Relaxed surfaces of SnGe2Si (I-42d)

Miller indices refer to the conventional cell with roughly a = 5.9 Å, c = 11.7 Å. A slab's termination, or an adsorbate's site, needn't be the most stable one. Unless it was free, the lattice is the bulk crystal's, which may come from another functional.

A (116) slab (24 Ge, 12 Si and 12 Sn atoms), relaxed in r2SCAN with the first 16 atoms held:
48
Lattice="8.2544 0 0 0 13.6675 0 0 0 23.5141" pbc="T T F"
Si 2.064 1.807 10.635
Sn 6.191 1.807 10.635
Si 0 8.64 10.635
Sn 4.127 8.64 10.635
Ge 6.052 4.415 11.013
Ge 4.266 11.248 11.013
Ge 2.203 4.163 11.131
Ge 8.115 10.996 11.131
Sn 0 4.901 12.383
Si 4.127 4.901 12.383
Sn 2.064 11.735 12.383
Si 6.191 11.735 12.383
Ge 1.925 0.676 12.761
Ge 0.139 7.509 12.761
Ge 6.33 0.424 12.879
Ge 3.988 7.258 12.879
Sn 4.858 2.236 6.978
Sn 5.46 9.07 6.978
Ge 8.051 4.99 7.288
Ge 2.267 11.824 7.288
Si 7.347 2.807 7.854
Si 2.971 9.641 7.854
Ge 4.346 4.604 8.008
Ge 5.972 11.438 8.008
Sn 1.972 5.434 8.79
Sn 0.091 12.267 8.79
Si 6.317 5.598 8.891
Si 4.001 12.432 8.891
Ge 0.169 1.235 9.23
Ge 1.895 8.068 9.23
Ge 4.007 1.127 9.348
Ge 6.312 7.961 9.348
Si 0.054 0.959 14.199
Sn 4.122 1.115 14.214
Si 2.01 7.793 14.199
Sn 6.196 7.948 14.214
Ge 4.359 3.794 14.536
Ge 5.959 10.627 14.536
Ge 0.015 3.343 14.647
Ge 2.049 10.176 14.647
Si 6.471 4.724 15.283
Si 3.847 11.557 15.283
Sn 2.074 4.792 15.516
Sn 8.244 11.626 15.516
Ge 0.764 0.24 16.498
Ge 6.965 6.697 16.452
Ge 1.3 7.074 16.498
Ge 3.353 13.53 16.452
